Relaxed surfaces of GeNi2O4 (Fd-3m)

Miller indices refer to the conventional cell with roughly a = 8.2 Å. A slab's termination, or an adsorbate's site, needn't be the most stable one. Unless it was free, the lattice is the bulk crystal's, which may come from another functional.

A (311) slab (20 Ge, 40 Ni and 80 O atoms), relaxed in r2SCAN:
140
Lattice="10.0696 0 0 -3.3565 11.1323 0 0 0 26.3748" pbc="T T F"
Ni 4.239 8.89 7.368
O 7.7 2.198 7.5
O 6.815 5.252 7.492
O 2.594 2.293 7.604
O 0.878 7.853 7.622
O 5.824 7.892 7.564
O 5.024 10.584 7.566
O 1.887 5.104 7.772
O 0.195 10.698 7.772
Ni 8.064 3.959 8.122
Ge 1.057 1.848 8.191
Ge -0.675 7.35 8.155
Ni 6.616 9.589 8.22
Ni 4.226 1.285 8.282
Ni 3.388 4.043 8.285
Ni 2.473 6.791 8.274
Ni 1.614 9.624 8.278
Ge 7.597 0.798 8.469
Ge 5.927 6.336 8.466
O 0.835 0.208 8.778
O 5.925 0.239 8.819
O 4.997 3.025 8.849
O -0.022 3.061 8.801
O -0.84 5.747 8.811
O 4.231 5.86 8.811
O -1.713 8.628 8.779
O 3.269 8.581 8.931
Ni 0.863 4.797 9.4
Ni -0.794 10.381 9.416
O 3.343 1.015 10.126
O 8.422 0.996 10.083
O 2.516 3.778 10.131
O 7.527 3.785 10.054
O 1.673 6.588 10.134
O 6.731 6.611 10.08
O 0.847 9.345 10.144
O 5.859 9.358 10.077
Ge 5.831 3.274 10.355
Ge 4.186 8.857 10.457
Ni 5.047 0.01 10.697
Ni 9.201 2.787 10.678
Ni 8.369 5.537 10.685
Ni 3.369 5.56 10.69
Ni 7.54 8.358 10.711
Ni 6.711 11.118 10.712
Ge 2.53 2.277 11.074
Ge 0.845 7.839 11.082
O 0.832 1.766 11.306
O 5.873 1.768 11.327
O -0.019 4.546 11.304
O 5.035 4.558 11.321
O -0.85 7.33 11.306
O 4.194 7.328 11.342
O -1.685 10.116 11.313
O 3.35 10.127 11.352
Ni 7.558 0.771 11.919
Ni 5.885 6.321 11.915
O 3.361 2.527 12.615
O 8.4 2.533 12.563
O 2.513 5.31 12.56
O 7.559 5.314 12.566
O 1.681 8.098 12.62
O 6.715 8.1 12.573
O 0.836 10.879 12.564
O 5.879 10.878 12.572
Ge 0.826 4.8 12.85
Ge -0.844 10.372 12.871
Ni 0.002 1.516 13.188
Ni 5.037 1.517 13.189
Ni 4.203 4.296 13.169
Ni -1.678 7.083 13.188
Ni 3.358 7.082 13.189
Ni 2.508 9.873 13.207
Ge 7.559 3.795 13.504
Ge 5.887 9.367 13.525
O 1.672 0.502 13.812
O 6.711 0.508 13.761
O 0.837 3.288 13.804
O 5.878 3.289 13.812
O -0.002 6.068 13.801
O 5.033 6.069 13.758
O -0.846 8.853 13.81
O 4.201 8.857 13.815
Ni 2.513 2.266 14.457
Ni 0.827 7.848 14.461
O 4.199 1.268 15.049
O 3.366 4.042 15.027
O 2.519 6.839 15.034
O 9.239 1.266 15.068
O 8.402 4.051 15.061
O 7.563 6.837 15.068
O 1.678 9.611 15.057
O 6.731 9.62 15.073
Ge 7.542 0.755 15.304
Ge 5.869 6.327 15.298
Ni 0.867 0.248 15.696
Ni 0.007 3.045 15.665
Ni 5.029 3.024 15.678
Ni -0.83 5.811 15.664
Ni -1.654 8.628 15.694
Ni 3.346 8.607 15.683
Ge 2.525 5.311 15.92
Ge 0.883 10.896 16.023
O 6.726 2.018 16.246
O 5.874 4.819 16.239
O 5.035 7.578 16.241
O 4.199 10.385 16.247
O 1.65 2.04 16.292
O 0.854 4.809 16.297
O -0.018 7.559 16.293
O -0.813 10.383 16.323
Ni 7.522 3.78 16.957
Ni 5.85 9.367 16.973
O 3.444 5.591 17.448
O 5.074 0.016 17.53
O -0.827 2.822 17.597
O 4.145 2.799 17.561
O -1.642 5.542 17.593
O 2.478 8.311 17.566
O -2.522 8.42 17.561
O -3.33 11.099 17.571
Ge 2.472 2.244 17.908
Ge 0.782 7.837 17.908
Ni 5.85 1.759 18.092
Ni 5.101 4.55 18.09
Ni 4.236 7.383 18.105
Ni 3.324 10.124 18.094
Ge 9.031 1.185 18.209
Ni 0.088 4.577 18.152
Ge 7.397 6.82 18.24
Ni -1.361 10.212 18.252
O 6.526 3.47 18.594
O 4.821 9.067 18.604
O 5.826 6.317 18.739
O 7.474 0.743 18.757
O 1.694 3.601 18.804
O 0.889 6.277 18.803
O 2.355 0.844 18.876
O -0.11 8.92 18.881
Ni 2.479 5.298 19.015

A (311) slab with GeNi2O2 beyond the crystal's formula (20 Ge, 40 Ni and 78 O atoms), relaxed in r2SCAN:
138
Lattice="10.0696 0 0 -3.3565 11.1323 0 0 0 26.3748" pbc="T T F"
Ni 4.234 8.955 7.373
O 7.717 2.229 7.534
O 6.601 5.085 7.546
O 2.62 2.396 7.602
Ge -0.889 7.286 7.603
O 5.745 7.852 7.56
O 5.064 10.601 7.584
O 0.949 7.762 7.709
O 0.204 10.715 7.73
Ni 8.091 4.019 8.148
Ge 1.117 1.861 8.248
Ni 6.669 9.529 8.213
Ni 1.577 9.568 8.244
Ni 4.261 1.256 8.278
Ni 3.496 3.99 8.381
Ge 5.86 6.31 8.45
Ni 2.424 6.888 8.401
Ge 7.616 0.813 8.474
O 4.072 5.814 8.748
O 0.86 0.228 8.763
O 5.945 0.22 8.812
O 0.038 3.101 8.798
O -0.835 5.697 8.776
O -1.724 8.638 8.805
O 5.016 2.98 8.905
O 3.3 8.566 8.958
Ni -0.794 10.321 9.369
Ni 0.747 4.836 9.538
O 3.336 1.036 10.102
O 8.441 1.004 10.095
O 2.473 3.809 10.09
O 7.545 3.778 10.086
O 6.655 6.587 10.052
O 0.868 9.351 10.134
O 5.866 9.367 10.079
O 1.652 6.525 10.171
Ge 5.869 3.267 10.404
Ge 4.212 8.863 10.48
Ni 8.358 5.568 10.63
Ni -2.502 8.34 10.645
Ni 5.049 0.002 10.685
Ni 9.2 2.788 10.697
Ni 3.349 5.555 10.724
Ni -3.34 11.111 10.707
Ge 0.801 7.842 11.047
Ge 2.533 2.282 11.067
O 0.838 1.78 11.303
O 5.882 1.752 11.346
O -0.022 4.544 11.346
O 5.023 4.552 11.319
O -0.866 7.314 11.32
O 4.188 7.316 11.341
O -1.676 10.115 11.316
O 3.356 10.132 11.356
Ni 7.57 0.764 11.927
Ni 5.884 6.322 11.919
O 3.361 2.544 12.602
O 8.402 2.532 12.581
O 2.517 5.301 12.582
O 7.555 5.314 12.56
O 1.665 8.085 12.586
O 6.716 8.093 12.553
O 0.835 10.885 12.561
O 5.889 10.882 12.568
Ge 0.829 4.81 12.895
Ge -0.846 10.366 12.87
Ni 0.007 1.514 13.193
Ni 5.035 1.515 13.193
Ni 4.214 4.302 13.189
Ni -1.678 7.085 13.187
Ni 3.356 7.083 13.185
Ni 2.496 9.864 13.188
Ge 7.563 3.807 13.513
Ge 5.9 9.358 13.502
O 1.676 0.508 13.812
O 6.708 0.496 13.769
O 0.833 3.286 13.82
O 5.882 3.286 13.818
O -0.005 6.071 13.829
O 5.042 6.075 13.775
O -0.841 8.854 13.82
O 4.201 8.861 13.783
Ni 2.509 2.267 14.46
Ni 0.825 7.851 14.452
O 4.196 1.276 15.048
O 3.36 4.038 15.03
O 2.516 6.84 15.029
O 6.744 9.621 15.047
O 9.239 1.263 15.079
O 8.398 4.06 15.073
O 7.578 6.845 15.063
O 1.682 9.613 15.053
Ge 7.541 0.76 15.3
Ge 5.9 6.327 15.312
Ni 3.354 8.606 15.631
Ni 0.865 0.237 15.691
Ni 5.027 3.028 15.69
Ni -0.001 3.053 15.677
Ni -0.844 5.829 15.716
Ni -1.657 8.617 15.724
Ge 2.52 5.311 15.922
Ge 0.871 10.897 16.009
O 5.861 4.817 16.236
O 5.036 7.622 16.185
O 4.229 10.359 16.235
O 1.633 2.03 16.293
O 6.737 2.007 16.265
O 0.849 4.808 16.304
O 0.037 7.58 16.318
O -0.817 10.387 16.312
Ni 5.843 9.306 16.914
Ni 7.515 3.826 16.984
O 3.436 5.616 17.435
O 5.09 0.017 17.504
O -0.847 2.813 17.62
O 4.129 2.805 17.57
O -1.648 5.559 17.6
O 2.593 8.346 17.614
O -2.525 8.44 17.569
O 6.683 11.041 17.579
Ge 2.458 2.233 17.909
Ge 0.836 7.858 17.924
Ni 4.32 7.473 18.014
Ni 3.34 10.112 17.993
Ge 8.99 1.168 18.14
Ni 5.829 1.77 18.099
Ni 5.106 4.609 18.092
Ni 0.062 4.62 18.16
Ni -1.38 10.176 18.235
Ge 7.524 6.887 18.547
O 6.503 3.478 18.612
O 5.787 6.415 18.651
O 7.474 0.651 18.751
O 1.668 3.593 18.797
O 0.948 6.303 18.807
O 2.327 0.824 18.861
O 0.003 9 18.866
Ni 2.496 5.252 19

A (311) slab with GeO2 beyond the crystal's formula (20 Ge, 38 Ni and 78 O atoms), relaxed in r2SCAN:
136
Lattice="10.0696 0 0 -3.3565 11.1323 0 0 0 25.1373" pbc="T T F"
O 6.645 2.038 6.94
O 5.78 4.754 6.943
O 5.013 7.621 6.932
O 4.26 10.319 6.927
O 0.979 4.741 6.993
O -0.761 10.499 6.995
O 0.24 7.662 7.144
Ni 7.996 0.893 7.525
Ni 6.329 6.452 7.504
Ge -0.574 4.365 7.631
Ge -2.276 9.948 7.611
Ni 1.734 6.613 7.66
Ni 0.902 9.363 7.66
Ni 3.491 0.952 7.757
Ge 5.905 3.298 7.813
Ni 2.61 3.912 7.756
Ge 4.262 8.865 7.832
O 4.104 2.745 8.147
O 8.369 5.577 8.122
O -2.508 8.321 8.138
O 0.018 0.085 8.165
O -0.794 2.715 8.153
O 3.294 5.584 8.301
O 2.56 8.365 8.252
O 1.645 11.089 8.299
Ni -0.81 7.342 8.737
Ni 0.804 1.756 8.942
O 2.477 0.773 9.478
O 7.538 0.751 9.479
O 1.643 3.507 9.476
O 6.704 3.535 9.462
O 0.826 6.287 9.489
O 5.867 6.323 9.464
O -0.025 9.13 9.491
O 5.071 9.12 9.487
Ge 5.858 0.233 9.796
Ge 4.181 5.831 9.782
Ni 7.522 5.313 10.044
Ni 3.36 2.533 10.092
Ni 8.342 2.501 10.073
Ni 1.691 8.1 10.073
Ni 6.706 8.08 10.051
Ni 5.832 10.88 10.075
Ge 0.837 4.807 10.45
Ge -0.833 10.372 10.45
O -0.027 1.519 10.721
O 5.021 1.524 10.711
O -0.853 4.28 10.668
O 4.188 4.294 10.707
O -1.689 7.071 10.667
O 3.357 7.091 10.737
O -2.528 9.881 10.679
O 2.521 9.856 10.74
Ni 5.876 3.291 11.295
Ni 4.208 8.858 11.299
O 2.506 2.278 11.943
O 6.723 5.057 11.934
O 0.833 7.837 11.933
O 5.888 7.846 11.939
O 7.553 2.281 11.963
O 1.681 5.044 11.979
O 0.003 10.644 11.976
O 5.041 10.633 11.967
Ge -0.854 7.33 12.221
Ge 0.83 1.771 12.281
Ni 4.201 1.271 12.571
Ni 3.358 4.049 12.57
Ni 8.392 4.048 12.569
Ni 2.51 6.827 12.566
Ni 1.679 9.614 12.568
Ni 6.714 9.613 12.567
Ge 7.566 0.766 12.916
Ge 5.882 6.325 12.855
O 0.824 0.25 13.194
O 5.88 0.259 13.203
O -0.011 3.04 13.2
O 5.032 3.054 13.159
O -0.841 5.815 13.174
O 4.207 5.818 13.195
O -1.686 8.597 13.167
O 3.355 8.585 13.159
Ni 0.837 4.808 13.843
Ni -0.853 10.372 13.836
O 3.356 1.006 14.398
O 2.526 3.803 14.428
O 1.691 6.575 14.423
O 6.738 6.579 14.412
O 0.834 9.372 14.393
O 8.402 1.025 14.47
O 7.564 3.817 14.469
O 5.883 9.348 14.455
Ge 5.875 3.289 14.69
Ge 4.189 8.855 14.686
Ni 0.011 0.013 15.087
Ni -0.811 2.786 15.092
Ni -1.628 5.592 15.07
Ni 3.351 5.564 15.051
Ni -2.48 8.35 15.058
Ni 1.665 11.128 15.064
Ge 0.851 7.864 15.341
Ge 2.53 2.265 15.353
O -1.713 10.109 15.647
O 3.379 10.096 15.646
O 0.844 1.773 15.671
O 5.887 1.81 15.651
O 0.01 4.562 15.673
O 5.069 4.588 15.667
O -0.829 7.345 15.657
O 4.237 7.326 15.661
Ni 5.91 6.336 16.197
Ni 7.523 0.752 16.397
O 3.408 2.509 16.836
O 1.697 8.138 16.839
O 0.8 10.86 16.883
O 8.418 2.514 17.014
O 2.607 5.348 16.99
O 7.509 5.381 16.986
O 6.698 8.009 16.971
O 5.864 10.909 16.996
Ge 0.819 4.8 17.324
Ge -0.902 10.362 17.304
Ni 4.119 4.171 17.39
Ni 3.226 7.162 17.386
Ni 4.979 1.48 17.482
Ge 7.296 3.729 17.508
Ge 5.639 9.282 17.526
Ni 2.459 9.864 17.482
Ni 0.388 1.646 17.631
Ni -1.28 7.202 17.615
O 6.473 0.434 17.99
O 1.703 0.476 18.202
O 0.928 3.343 18.196
O 5.745 3.355 18.155
O 0.064 6.053 18.199
O 4.127 8.736 18.153
O -0.907 8.91 18.211

A (311) slab with Ge4O8 beyond the crystal's formula (22 Ge, 36 Ni and 80 O atoms), relaxed in r2SCAN:
138
Lattice="10.0696 0 0 -3.3565 11.1323 0 0 0 28.234" pbc="T T F"
O 4.148 6.133 7.445
O 2.661 8.719 7.404
Ge 4.001 7.856 7.948
O 2.497 0.776 8.533
O 7.684 0.754 8.521
O 1.976 3.884 8.507
O -0.051 9.164 8.496
O 1.346 6.205 8.564
O 5.378 8.784 8.577
Ge 3.151 5.414 8.74
Ni 1.477 8.167 8.997
Ge 6.139 0.288 9.147
Ni 3.136 2.425 9.135
Ni 5.951 10.828 9.213
Ni 8.533 2.398 9.272
Ni 7.055 7.961 9.339
Ge -0.781 10.416 9.379
Ge 0.727 4.802 9.462
O 5.089 1.589 9.632
O -0.862 4.156 9.63
O 4.126 4.212 9.704
O 3.415 7.122 9.673
O -0.004 1.427 9.817
O -1.547 6.973 9.839
O -2.514 9.844 9.755
O 2.601 9.863 9.865
Ni 5.806 3.371 10.446
Ni 4.295 8.824 10.504
O 2.489 2.284 11.032
O 7.497 2.278 10.955
O 6.645 5.014 11.01
O 1.629 5.068 11.024
O 5.933 7.807 11.028
O 0.875 7.862 11.018
O 5.048 10.632 11.023
O 0.024 10.655 11.038
Ge 0.817 1.745 11.343
Ge -0.806 7.338 11.336
Ni 8.36 4.127 11.545
Ni 4.16 1.274 11.617
Ni 3.319 4.043 11.619
Ni 2.491 6.865 11.621
Ni 6.766 9.596 11.641
Ni 1.656 9.605 11.65
Ge 5.861 6.271 11.939
Ge 7.559 0.776 11.968
O 5.872 0.28 12.233
O -0.036 3.043 12.223
O 5.005 3.026 12.238
O 4.151 5.826 12.232
O 0.848 0.233 12.283
O -0.822 5.805 12.285
O -1.652 8.604 12.298
O 3.368 8.612 12.267
Ni 0.831 4.809 12.882
Ni -0.822 10.367 12.863
O 7.55 3.796 13.444
O 3.363 1.013 13.493
O 8.399 1.027 13.492
O 2.514 3.802 13.49
O 1.687 6.586 13.504
O 6.704 6.566 13.489
O 0.851 9.362 13.52
O 5.886 9.357 13.499
Ge 5.878 3.296 13.788
Ge 4.209 8.852 13.822
Ni 5.038 0 14.115
Ni -0.846 2.81 14.1
Ni -1.677 5.567 14.116
Ni 3.36 5.567 14.115
Ni -2.51 8.325 14.127
Ni -3.353 11.131 14.113
Ge 2.508 2.282 14.409
Ge 0.838 7.838 14.441
O 0.831 1.776 14.726
O 5.866 1.772 14.71
O 5.03 4.548 14.725
O 0.012 4.568 14.738
O 4.203 7.333 14.741
O -1.681 10.107 14.736
O 3.354 10.121 14.736
O -0.833 7.338 14.786
Ni 5.885 6.327 15.346
Ni 7.538 0.767 15.365
O 8.367 2.531 15.93
O 7.539 5.329 15.949
O 5.869 10.896 15.943
O 3.348 2.522 15.964
O 2.566 5.309 15.998
O 1.71 8.111 15.99
O 6.755 8.09 16.006
O 0.843 10.856 15.996
Ge 0.856 4.861 16.287
Ge -0.843 10.358 16.262
Ni -0.05 1.534 16.581
Ni 5.063 1.528 16.583
Ni 4.224 4.27 16.604
Ni 3.398 7.091 16.614
Ni 2.552 9.863 16.612
Ni -1.638 7.006 16.686
Ge 7.524 3.795 16.896
Ge 5.901 9.387 16.887
O 1.666 0.503 17.206
O 6.694 0.48 17.19
O 0.784 3.323 17.194
O 5.842 3.275 17.217
O 0.073 6.114 17.22
O 5.086 6.068 17.203
O 4.228 8.851 17.198
O -0.78 8.856 17.271
Ni 2.418 2.311 17.728
Ni 0.912 7.754 17.783
O 4.115 1.272 18.367
O 8.272 4.155 18.392
O 6.723 9.707 18.411
O 9.232 1.284 18.465
O 2.591 6.925 18.53
O 3.303 4.01 18.557
O 7.582 6.976 18.6
O 1.632 9.541 18.596
Ge 7.5 0.717 18.85
Ge 5.99 6.333 18.764
Ni -0.328 3.164 18.888
Ni 0.769 0.31 19.02
Ni -1.815 8.734 18.959
Ni 3.581 8.71 19.097
Ge 0.582 10.844 19.083
Ni 5.244 2.964 19.234
Ge 3.568 5.72 19.49
O 6.774 1.971 19.732
O 1.344 2.347 19.654
O 5.373 4.93 19.663
O 4.744 7.251 19.722
O -0.965 10.379 19.708
O 4.223 10.359 19.698
Ge 2.721 3.279 20.282
O 4.06 2.416 20.83
O 2.572 5.002 20.786

A (311) slab with Ni2 beyond the crystal's formula (16 Ge, 34 Ni and 64 O atoms), relaxed in r2SCAN:
114
Lattice="10.0696 0 0 -3.3565 11.1323 0 0 0 23.8958" pbc="T T F"
Ni 5.939 0.28 7.402
Ni 4.26 5.846 7.402
O 6.674 2.017 7.536
O 5.837 4.799 7.535
O 4.995 7.583 7.536
O 4.159 10.365 7.535
O 1.853 2.076 7.73
O 0.875 4.823 7.694
O 0.175 7.642 7.73
O -0.803 10.389 7.694
Ge -0.818 4.309 7.811
Ge -2.496 9.876 7.811
Ni 8.337 0.997 8.208
Ni 6.659 6.563 8.208
Ni 3.255 0.987 8.291
Ni 2.415 3.775 8.288
Ni 1.577 6.553 8.291
Ni 0.737 9.341 8.288
Ge 5.873 3.292 8.491
Ge 4.195 8.858 8.491
O 10.022 0.039 8.782
O 9.212 2.736 8.785
O 4.199 2.792 8.81
O 8.344 5.605 8.782
O 7.534 8.302 8.785
O 2.521 8.358 8.81
O 3.269 5.546 8.951
O 1.591 11.112 8.951
Ni 0.848 1.771 9.387
Ni -0.83 7.338 9.387
O 7.52 0.745 10.056
O 6.712 3.535 10.054
O 5.842 6.312 10.056
O 5.034 9.102 10.054
O 2.531 0.763 10.162
O 1.688 3.536 10.157
O 0.853 6.33 10.162
O 0.01 9.102 10.157
Ge 5.86 0.25 10.478
Ge 4.182 5.816 10.478
Ni 8.409 2.529 10.648
Ni 7.563 5.303 10.649
Ni 6.73 8.095 10.648
Ni 5.884 10.87 10.649
Ni 3.358 2.527 10.728
Ni 1.68 8.094 10.728
Ge 0.843 4.805 11.069
Ge -0.836 10.371 11.069
O -0.01 1.51 11.28
O -0.85 4.29 11.3
O -1.688 7.076 11.28
O -2.528 9.856 11.3
O 5.03 1.525 11.38
O 4.197 4.292 11.375
O 3.352 7.091 11.38
O 2.519 9.858 11.375
Ni 5.874 3.286 11.948
Ni 4.196 8.853 11.948
O 7.553 2.281 12.519
O 6.72 5.048 12.519
O 5.875 7.847 12.519
O 5.042 10.614 12.519
O 2.529 2.28 12.596
O 1.692 5.065 12.615
O 0.851 7.846 12.596
O 0.014 10.631 12.615
Ge 0.836 1.771 12.829
Ge -0.843 7.337 12.829
Ni 3.344 4.041 13.244
Ni 8.399 4.041 13.166
Ni 1.666 9.608 13.244
Ni 6.721 9.607 13.166
Ni 4.177 1.267 13.255
Ni 2.499 6.833 13.255
Ge 7.562 0.757 13.417
Ge 5.884 6.323 13.417
O 0.837 0.24 13.734
O -0.011 3.036 13.744
O -0.842 5.806 13.734
O -1.689 8.603 13.744
O 5.902 0.262 13.838
O 5.039 3.037 13.841
O 4.224 5.828 13.838
O 3.361 8.603 13.841
Ni 0.844 4.815 14.509
Ni -0.834 10.382 14.509
O 8.476 1.023 14.946
O 6.798 6.589 14.946
O 3.395 0.995 15.127
O 7.551 3.778 15.089
O 2.544 3.85 15.095
O 1.716 6.561 15.127
O 5.872 9.344 15.089
O 0.866 9.416 15.095
Ge 5.872 3.287 15.405
Ge 4.194 8.853 15.405
Ni 0.091 0.024 15.586
Ni -0.733 2.828 15.622
Ni -1.588 5.59 15.586
Ni -2.412 8.394 15.622
Ni 5.08 0.017 15.687
Ni 3.402 5.584 15.687
Ge 2.483 2.284 16.107
Ge 0.805 7.85 16.107
O 0.782 1.74 16.188
O -0.168 4.521 16.158
O -0.896 7.306 16.188
O -1.847 10.087 16.158
O 5.914 1.777 16.357
O 5.075 4.571 16.354
O 4.236 7.343 16.357
O 3.397 10.137 16.354
Ni 7.493 0.745 16.498
Ni 5.814 6.311 16.498

A (311) slab with GeO4 beyond the crystal's formula (20 Ge, 38 Ni and 80 O atoms), relaxed in r2SCAN:
138
Lattice="10.0696 0 0 -3.3565 11.1323 0 0 0 25.1373" pbc="T T F"
O 6.725 2.065 6.914
O 5.046 7.631 6.914
O 5.757 4.739 6.988
O 4.078 10.305 6.988
O 0.969 4.906 7.069
O -0.709 10.472 7.069
O 1.996 2.042 7.214
O 0.318 7.609 7.214
Ni 8.01 0.868 7.514
Ni 6.332 6.434 7.514
Ni 3.422 1.029 7.744
Ni 2.584 3.805 7.7
Ge -0.579 4.417 7.656
Ni 1.744 6.595 7.744
Ni 0.906 9.371 7.7
Ge -2.257 9.983 7.656
Ge 5.945 3.27 7.835
Ge 4.267 8.836 7.835
O 10.026 0.056 8.139
O -0.799 2.774 8.141
O 8.347 5.622 8.139
O -2.477 8.34 8.141
O 4.219 2.693 8.245
O 2.54 8.259 8.245
O 3.254 5.563 8.278
O 1.575 11.129 8.278
Ni 0.867 1.787 8.784
Ni -0.811 7.353 8.784
O 2.505 0.743 9.525
O 7.527 0.76 9.46
O 1.666 3.541 9.517
O 6.742 3.542 9.478
O 0.827 6.309 9.525
O 5.848 6.326 9.46
O -0.012 9.107 9.517
O 5.063 9.108 9.478
Ge 5.838 0.254 9.764
Ge 4.16 5.821 9.764
Ni 3.364 2.53 10.11
Ni 8.376 2.51 10.059
Ni 7.513 5.324 10.063
Ni 1.685 8.097 10.11
Ni 6.697 8.076 10.059
Ni 5.835 10.89 10.063
Ge 0.852 4.797 10.473
Ge -0.827 10.363 10.473
O -0.013 1.516 10.679
O 5.028 1.52 10.73
O -0.848 4.302 10.674
O 4.194 4.3 10.703
O -1.691 7.082 10.679
O 3.35 7.086 10.73
O -2.526 9.868 10.674
O 2.516 9.866 10.703
Ni 5.885 3.293 11.289
Ni 4.206 8.859 11.289
O 2.506 2.275 11.954
O 7.565 2.282 11.952
O 1.684 5.062 12.003
O 6.723 5.066 11.953
O 0.828 7.841 11.954
O 5.887 7.848 11.952
O 0.006 10.628 12.003
O 5.045 10.632 11.953
Ge 0.819 1.768 12.243
Ge -0.859 7.334 12.243
Ni 4.192 1.266 12.576
Ni 8.393 4.05 12.569
Ni 3.361 4.05 12.562
Ni 2.514 6.832 12.576
Ni 1.683 9.616 12.562
Ni 6.714 9.616 12.569
Ge 7.572 0.768 12.894
Ge 5.894 6.334 12.894
O 5.03 3.034 13.132
O 3.352 8.601 13.132
O 0.829 0.252 13.185
O 5.886 0.258 13.185
O -0.012 3.034 13.186
O -0.849 5.818 13.185
O 4.208 5.824 13.185
O -1.69 8.6 13.186
Ni 0.829 4.807 13.847
Ni -0.849 10.373 13.847
O 3.359 1.016 14.439
O 2.523 3.804 14.408
O 1.681 6.582 14.439
O 0.845 9.37 14.408
O 8.404 1.021 14.458
O 7.559 3.804 14.461
O 6.726 6.587 14.458
O 5.881 9.371 14.461
Ge 5.869 3.275 14.662
Ge 4.191 8.841 14.662
Ni 3.355 5.565 15.029
Ni 1.677 11.131 15.029
Ni 0.03 0.033 15.075
Ni -0.819 2.782 15.08
Ni -1.649 5.599 15.075
Ni -2.497 8.348 15.08
Ge 2.545 2.302 15.374
Ge 0.867 7.868 15.374
O 5.879 1.779 15.619
O 5.056 4.547 15.613
O 4.201 7.345 15.619
O 3.378 10.113 15.613
O 0.859 1.791 15.679
O -0.022 4.54 15.657
O -0.819 7.357 15.679
O -1.7 10.106 15.657
Ni 7.52 0.767 16.344
Ni 5.842 6.334 16.344
O 3.437 2.594 16.865
O 2.553 5.223 16.899
O 1.759 8.16 16.865
O 0.875 10.79 16.899
O 8.35 2.514 16.994
O 7.56 5.403 17.001
O 6.671 8.08 16.994
O 5.881 10.969 17.001
Ge 0.793 4.746 17.302
Ge -0.885 10.313 17.302
Ni 4.972 1.499 17.439
Ni 4.129 4.281 17.398
Ni 3.293 7.065 17.439
Ni 2.451 9.847 17.398
Ge 7.265 3.766 17.485
Ge 5.587 9.332 17.485
Ni 0.398 1.604 17.624
Ni -1.281 7.17 17.624
O 6.431 0.332 17.916
O 4.752 5.898 17.916
O 1.819 0.514 18.142
O 5.703 3.312 18.069
O 0.141 6.08 18.142
O 4.024 8.879 18.069
O 0.801 3.314 18.225
O -0.877 8.88 18.225

A (311) slab with O2 beyond the crystal's formula (16 Ge, 32 Ni and 66 O atoms, net moment 1.2 μB), relaxed in r2SCAN:
114
Lattice="10.0696 0 0 -3.3565 11.1323 0 0 0 25.1386" pbc="T T F"
O 8.453 0.886 6.992
Ni 4.207 2.869 7.999
O 4.293 7.301 8.148
O 3.409 10.292 8.107
O 5.733 1.805 8.209
O 5.023 4.534 8.2
O 0.846 1.754 8.318
O -0.676 7.405 8.327
O 0.21 4.668 8.398
O -1.428 10.111 8.441
Ge 9.247 1.212 8.515
Ni 4.736 9.07 8.739
Ni 6.634 3.474 8.817
Ni 2.405 0.725 8.938
Ni 1.566 3.506 8.919
Ni 0.91 6.328 8.947
Ge 7.83 6.919 8.868
Ni 0.047 9.127 8.981
Ge 5.895 0.261 9.088
Ge 4.238 5.885 9.093
O 8.348 2.539 9.393
O 2.557 5.308 9.446
O 7.569 5.27 9.361
O 6.71 8.119 9.397
O 5.851 10.795 9.429
O 0.837 10.86 9.445
O 1.596 8.091 9.514
O 3.252 2.491 9.566
Ni -0.796 4.269 10.022
Ni -2.522 9.881 10.025
O 6.683 0.524 10.695
O 5.849 3.286 10.681
O 5.06 6.06 10.707
O 4.158 8.848 10.666
O 1.682 0.491 10.799
O 0.855 3.287 10.795
O -0.005 6.073 10.764
O -0.838 8.856 10.784
Ge 2.481 8.341 11.017
Ge 4.182 2.786 11.083
Ni 7.554 2.266 11.273
Ni 6.71 5.043 11.296
Ni 1.699 5.066 11.347
Ni 5.832 7.847 11.282
Ni 5.005 10.618 11.269
Ni 0.009 10.626 11.371
Ge 0.834 1.764 11.708
Ge -0.804 7.338 11.727
O 9.214 1.251 11.929
O 8.381 4.04 11.883
O 7.555 6.833 11.889
O 6.684 9.602 11.876
O 4.189 1.264 11.987
O 3.357 4.053 11.994
O 2.515 6.832 11.972
O 1.671 9.613 11.981
Ni 5.874 0.244 12.57
Ni 4.194 5.833 12.572
O 6.712 2.022 13.148
O 1.689 2.027 13.249
O 0.851 4.82 13.206
O 5.879 4.808 13.151
O 5.039 7.595 13.16
O -0.842 10.373 13.242
O 4.194 10.374 13.164
O 0.031 7.602 13.259
Ge -0.836 4.303 13.43
Ge -2.549 9.859 13.414
Ni 3.365 1.025 13.848
Ni 8.372 1.002 13.792
Ni 6.704 6.58 13.775
Ni 2.507 3.808 13.869
Ni 1.706 6.584 13.877
Ni 0.876 9.361 13.861
Ge 5.883 3.288 14.06
Ge 4.229 8.868 14.127
O 9.218 2.777 14.342
O 8.382 5.576 14.332
O 5.014 0.015 14.432
O 3.377 5.55 14.441
O -2.518 8.35 14.356
O 6.714 11.125 14.368
O 4.218 2.787 14.456
O 2.551 8.358 14.474
Ni 0.806 1.796 15.108
Ni -0.833 7.32 15.113
O 6.818 3.58 15.578
O 5.101 9.123 15.632
O 7.518 0.761 15.703
O 1.707 3.528 15.735
O 5.878 6.326 15.692
O 0.87 6.418 15.725
O 0.006 9.08 15.734
O 2.51 0.803 15.771
Ge 4.178 5.812 16.044
Ge 5.832 0.193 16.051
Ni 8.501 2.574 16.209
Ni 7.653 5.352 16.2
Ni 6.67 8.094 16.177
Ni 5.819 10.867 16.188
Ni 3.419 2.602 16.321
Ge -1.09 10.29 16.301
Ni 1.985 8.119 16.403
Ge 0.822 4.857 16.646
O -0.212 1.394 16.712
O -1.932 7.079 16.701
O -0.866 4.322 16.795
O -2.658 9.825 16.838
O 5.054 1.555 16.932
O 4.328 4.266 16.921
O 3.342 6.957 17.012
O 2.389 9.903 16.986
Ni 5.865 3.226 17.151
O 1.627 5.131 18.148
